Relaxed structures: P6/mmm TiB2(10-11) on C2/c Ba2ZnO3(001)

5 cells of TiB2(10-11) on 2 of Ba2ZnO3(001), with [1-10-1] along [1-10]; the film is strained by +3.6% and +1.1% in the plane and −0.3% along its normal. The learned potential PET-MAD placed the film on the substrate, for up to three pairs of terminations. DFT then relaxed up to 6 Å on each side of the interface, with the rest of the substrate held and the rest of the film rigid, and the same atoms of each slab alone.

The interface (60 B, 24 Ba, 36 O, 30 Ti and 12 Zn atoms), relaxed in r2SCAN+rVV10:
162
Lattice="-2.9014 5.6641 0 -8.7042 -5.6641 0 0 0 44.8" pbc="T T F"
O -7.999 -1.309 7.293
O -2.196 -1.309 7.293
Ba -5.526 -1.384 7.608
Ba -2.624 4.28 7.608
O -5.789 -3.717 8.457
O -2.887 1.947 8.457
Zn -8.353 0.021 8.626
Zn -2.55 0.021 8.626
Ba -8.376 -3.342 8.668
Ba -5.474 2.322 8.668
O -9.642 -1.092 9.785
O -3.84 -1.092 9.785
O -6.698 -0.049 9.752
O -0.895 -0.049 9.752
Zn -10.902 -0.015 10.87
Zn -5.099 -0.016 10.87
Ba -8.02 2.306 11.055
Ba -2.217 2.306 11.055
O -7.749 -3.745 11.268
O -4.847 1.919 11.268
Ba -8.013 -1.185 11.977
Ba -2.21 -1.185 11.977
O -5.266 -1.118 12.512
O -2.364 4.546 12.512
O -7.858 1.118 13.374
O -2.055 1.118 13.374
Ba -8.004 -4.487 13.886
Ba -5.103 1.177 13.886
O -8.303 -1.939 14.609
O -5.401 3.725 14.609
Ba -5.099 -2.325 14.857
Ba -2.198 3.339 14.857
Zn -8.011 -0.023 14.99
Zn -2.209 -0.023 14.99
O -6.372 -0.033 16.077
O -0.569 -0.033 16.077
O -9.273 1.077 16.077
O -3.471 1.077 16.077
Zn -10.535 -0.023 17.163
Zn -4.733 -0.023 17.163
Ba -7.645 -2.325 17.296
Ba -4.743 3.339 17.296
O -10.244 -1.939 17.544
O -4.442 -1.939 17.544
Ba -7.642 1.177 18.267
Ba -1.839 1.177 18.267
O -7.787 -4.546 18.779
O -4.886 1.118 18.779
O -7.478 -1.118 19.641
O -4.577 4.546 19.641
Ba -10.555 -1.198 20.191
Ba -4.746 -1.191 20.151
O -2.044 1.894 20.789
O -7.835 1.972 20.878
Ba -4.698 2.338 21.049
Ba -7.774 -3.354 21.068
Zn -7.626 0.061 21.226
Zn -1.854 0.027 21.304
O -8.921 -0.973 22.272
O -0.243 -0.026 22.417
O -3.17 -1.122 22.463
O -6.015 0.091 22.46
Zn -4.291 0.176 23.396
O -6.975 -3.671 23.507
Zn -10.153 0.075 23.454
O -3.796 1.974 23.458
Ba -7.374 2.332 23.551
Ba -1.261 2.039 24.03
Ba -7.363 -1.236 24.307
Ba -4.156 4.143 24.411
O -10.171 -1.249 24.927
O -5.558 -2.295 25.946
B -5.168 -1.184 26.81
B -8.149 -4.618 26.904
Ti -10.171 -1.15 26.893
B -2.341 2.123 26.942
B -8.105 -0.12 26.967
B -5.254 3.256 26.962
Ti -4.359 1.094 27.194
Ti -7.238 -2.354 27.299
Ti -1.471 -0.02 27.316
Ti -7.284 2.214 27.256
B -9.358 -3.479 27.42
B -6.458 -0.094 27.444
B -3.572 3.296 27.429
B -3.527 -1.234 27.458
B -9.389 0.973 27.459
B -3.16 4.351 28.836
B -6.081 -3.603 28.854
B -8.995 -2.443 28.85
B -3.179 -0.195 28.861
B -6.063 0.926 28.858
Ti -8.168 -4.727 29.223
Ti -5.248 -1.345 29.206
Ti -8.151 -0.208 29.233
Ti -2.345 2.067 29.227
Ti -5.236 3.194 29.242
B -7.346 -2.495 29.55
B -10.235 -1.355 29.519
B -4.423 0.911 29.524
B -7.326 2.025 29.542
B -1.527 -0.228 29.551
B -4.045 -2.586 30.903
B -6.946 -1.453 30.907
B -9.85 -0.316 30.894
B -1.145 0.814 30.909
B -4.042 1.95 30.9
Ti -6.122 -3.736 31.231
Ti -9.03 -2.591 31.233
Ti -3.227 -0.334 31.234
Ti -6.114 0.801 31.232
Ti -3.214 4.2 31.229
B -8.203 -4.891 31.567
B -5.301 -1.492 31.567
B -8.203 -0.36 31.567
B -2.4 1.906 31.567
B -5.301 3.039 31.567
B -7.817 -3.834 32.919
B -4.915 -0.436 32.919
B -7.817 0.697 32.919
B -2.014 2.963 32.919
B -4.915 4.095 32.919
Ti -6.995 -1.589 33.256
Ti -9.896 -0.456 33.256
Ti -1.192 0.676 33.256
Ti -4.093 1.809 33.256
Ti -6.995 2.942 33.256
B -6.171 -3.873 33.577
B -9.073 -2.74 33.577
B -3.27 -0.475 33.577
B -6.171 0.658 33.577
B -3.27 4.057 33.577
B -5.79 -2.83 34.949
B -8.691 -1.697 34.949
B -2.889 0.569 34.949
B -5.79 1.702 34.949
B -2.888 5.1 34.949
Ti -7.868 -3.983 35.246
Ti -4.967 -0.585 35.246
Ti -7.868 0.548 35.246
Ti -2.065 2.814 35.246
Ti -4.967 3.946 35.246
B -7.044 -1.732 35.616
B -9.946 -0.6 35.616
B -1.242 0.533 35.616
B -4.143 1.666 35.616
B -7.044 2.799 35.616
B -3.76 -1.816 37.085
B -6.661 -0.684 37.085
B -9.562 0.449 37.085
B -0.858 1.582 37.085
B -3.76 2.715 37.085
Ti -5.851 -3.008 37.245
Ti -8.753 -1.875 37.245
Ti -2.95 0.391 37.245
Ti -5.851 1.523 37.245
Ti -2.95 4.922 37.245
B -7.889 -4.057 37.531
B -4.987 -0.659 37.531
B -7.889 0.474 37.531
B -2.086 2.74 37.531
B -4.987 3.872 37.531

The strained slab of P6/mmm TiB2(10-11) alone (60 B and 30 Ti atoms), relaxed in r2SCAN+rVV10:
90
Lattice="-2.9014 5.6641 0 -8.7042 -5.6641 0 0 0 24" pbc="T T F"
B -8.148 -4.646 6.711
B -5.246 -1.247 6.711
B -8.148 -0.114 6.711
B -2.345 2.151 6.711
B -5.246 3.284 6.711
Ti -7.277 -2.266 6.984
Ti -10.179 -1.134 6.984
Ti -1.474 -0.001 6.984
Ti -4.376 1.132 6.984
Ti -7.277 2.265 6.984
B -9.377 -3.484 7.175
B -3.574 -1.218 7.175
B -6.475 -0.085 7.175
B -9.377 1.048 7.175
B -3.574 3.313 7.175
B -6.08 -3.538 8.598
B -8.982 -2.405 8.598
B -3.179 -0.139 8.598
B -6.08 0.993 8.598
B -3.179 4.392 8.598
Ti -8.155 -4.688 9.002
Ti -5.254 -1.289 9.002
Ti -8.155 -0.157 9.002
Ti -2.352 2.109 9.002
Ti -5.254 3.242 9.002
B -7.336 -2.442 9.287
B -10.237 -1.309 9.287
B -1.533 -0.176 9.287
B -4.434 0.957 9.287
B -7.336 2.09 9.287
B -4.05 -2.534 10.662
B -6.951 -1.401 10.662
B -9.853 -0.268 10.662
B -1.149 0.864 10.662
B -4.05 1.997 10.662
Ti -6.127 -3.68 10.988
Ti -9.028 -2.547 10.988
Ti -3.225 -0.281 10.988
Ti -6.127 0.851 10.988
Ti -3.225 4.25 10.988
B -8.207 -4.839 11.326
B -5.305 -1.441 11.326
B -8.207 -0.308 11.326
B -2.404 1.958 11.326
B -5.305 3.09 11.326
B -7.821 -3.783 12.678
B -4.919 -0.384 12.678
B -7.821 0.748 12.678
B -2.018 3.014 12.678
B -4.919 4.147 12.678
Ti -6.998 -1.538 13.015
Ti -9.9 -0.405 13.015
Ti -1.196 0.728 13.015
Ti -4.097 1.861 13.015
Ti -6.998 2.993 13.015
B -6.175 -3.822 13.336
B -9.077 -2.689 13.336
B -3.274 -0.423 13.336
B -6.175 0.71 13.336
B -3.274 4.108 13.336
B -5.794 -2.778 14.708
B -8.695 -1.645 14.708
B -2.892 0.62 14.708
B -5.794 1.753 14.708
B -2.892 5.152 14.708
Ti -7.872 -3.932 15.005
Ti -4.97 -0.533 15.005
Ti -7.872 0.6 15.005
Ti -2.069 2.865 15.005
Ti -4.97 3.998 15.005
B -7.048 -1.681 15.375
B -9.95 -0.548 15.375
B -1.245 0.585 15.375
B -4.147 1.718 15.375
B -7.048 2.85 15.375
B -3.763 -1.765 16.844
B -6.665 -0.632 16.844
B -9.566 0.501 16.844
B -0.862 1.634 16.844
B -3.763 2.766 16.844
Ti -5.855 -2.956 17.004
Ti -8.757 -1.823 17.004
Ti -2.954 0.442 17.004
Ti -5.855 1.575 17.004
Ti -2.954 4.973 17.004
B -7.893 -4.006 17.29
B -4.991 -0.607 17.29
B -7.893 0.526 17.29
B -2.09 2.791 17.29
B -4.991 3.924 17.29
